Relaxed structures: Pnma LaYO3(100) on P63/mmc WSe2(0001)

2 cells of LaYO3(100) on 10 of WSe2(0001), with [001] along [1-100]; the film is strained by −2.6% and −2.8% in the plane and +2.3% along its normal. The learned potential PET-MAD placed the film on the substrate, for up to three pairs of terminations. DFT then relaxed up to 6 Å on each side of the interface, with the rest of the substrate held and the rest of the film rigid, and the same atoms of each slab alone.

The strained slab of Pnma LaYO3(100) alone (24 La, 72 O and 24 Y atoms), relaxed in r2SCAN+rVV10:
120
Lattice="0 5.7146 0 -16.4966 0 0 0 0 30.24" pbc="T T F"
O -12.729 0.755 6.523
O -8.888 0.755 6.523
O -4.481 0.755 6.522
O -0.64 0.755 6.523
O -10.809 3.669 6.916
O -2.561 3.669 6.916
La -14.933 1.457 7.155
La -6.685 1.457 7.154
Y -12.768 4.473 7.395
Y -8.85 4.473 7.395
Y -4.519 4.473 7.396
Y -0.602 4.473 7.395
O -14.933 4.888 7.53
O -6.684 4.89 7.532
La -10.809 1.51 7.589
La -2.561 1.51 7.589
O -16.418 2.681 8.615
O -13.447 2.681 8.616
O -8.17 2.682 8.616
O -5.199 2.682 8.617
O -12.359 5.393 9.289
O -9.258 5.39 9.291
O -4.109 5.394 9.289
O -1.008 5.39 9.291
O -10.809 2.267 10.032
O -2.561 2.267 10.032
La -14.933 4.221 10.06
La -6.685 4.221 10.06
Y -12.858 1.517 10.447
Y -8.759 1.517 10.444
Y -4.61 1.517 10.447
Y -0.51 1.517 10.444
O -14.932 0.767 10.747
O -6.684 0.767 10.747
La -10.81 4.445 10.84
La -2.561 4.445 10.84
O -16.439 3.285 11.654
O -13.427 3.294 11.653
O -8.191 3.285 11.654
O -5.179 3.294 11.653
O -12.309 0.423 12.368
O -9.296 0.439 12.375
O -4.061 0.423 12.368
O -1.047 0.439 12.375
La -14.932 1.587 13.207
La -6.684 1.587 13.207
O -10.807 3.595 13.18
O -2.558 3.595 13.18
Y -12.869 4.35 13.567
Y -8.743 4.349 13.565
Y -4.62 4.35 13.567
Y -0.495 4.349 13.565
La -10.802 1.396 13.923
La -2.553 1.396 13.923
O -14.93 5.103 13.953
O -6.682 5.103 13.953
O -16.436 2.543 14.754
O -8.188 2.543 14.754
O -13.417 2.554 14.76
O -5.169 2.554 14.76
O -12.319 5.398 15.487
O -9.301 5.416 15.476
O -4.07 5.398 15.487
O -1.053 5.416 15.476
O -10.804 2.244 16.286
O -2.556 2.244 16.286
La -14.925 4.252 16.317
La -6.677 4.252 16.317
Y -12.867 1.491 16.673
Y -8.743 1.492 16.671
Y -4.619 1.491 16.673
Y -0.494 1.492 16.671
La -10.808 4.446 17.031
La -2.56 4.446 17.031
O -14.929 0.736 17.061
O -6.681 0.736 17.061
O -16.439 3.285 17.868
O -13.427 3.294 17.867
O -8.191 3.285 17.868
O -5.179 3.294 17.867
O -12.309 0.423 18.581
O -9.296 0.439 18.589
O -4.061 0.423 18.581
O -1.047 0.439 18.589
La -14.938 1.578 19.384
La -6.69 1.578 19.384
O -10.808 3.615 19.428
O -2.56 3.615 19.428
Y -12.879 4.37 19.798
Y -8.739 4.371 19.797
Y -4.63 4.37 19.798
Y -0.491 4.371 19.797
La -10.808 1.367 20.168
La -2.56 1.367 20.168
O -14.933 5.119 20.227
O -6.685 5.119 20.227
O -16.478 2.51 20.917
O -13.394 2.51 20.917
O -8.23 2.51 20.917
O -5.146 2.51 20.917
O -12.272 5.516 21.645
O -9.347 5.517 21.647
O -4.023 5.516 21.645
O -1.098 5.517 21.647
O -10.808 2.096 22.648
O -2.56 2.096 22.648
La -14.933 4.365 22.674
La -6.685 4.365 22.674
Y -12.972 1.616 22.809
Y -8.647 1.618 22.812
Y -4.724 1.616 22.809
Y -0.398 1.618 22.812
La -10.808 4.327 23.158
La -2.56 4.327 23.158
O -14.932 0.807 23.305
O -6.684 0.807 23.305
O -13.006 3.602 23.73
O -8.61 3.602 23.733
O -4.757 3.602 23.73
O -0.362 3.602 23.733
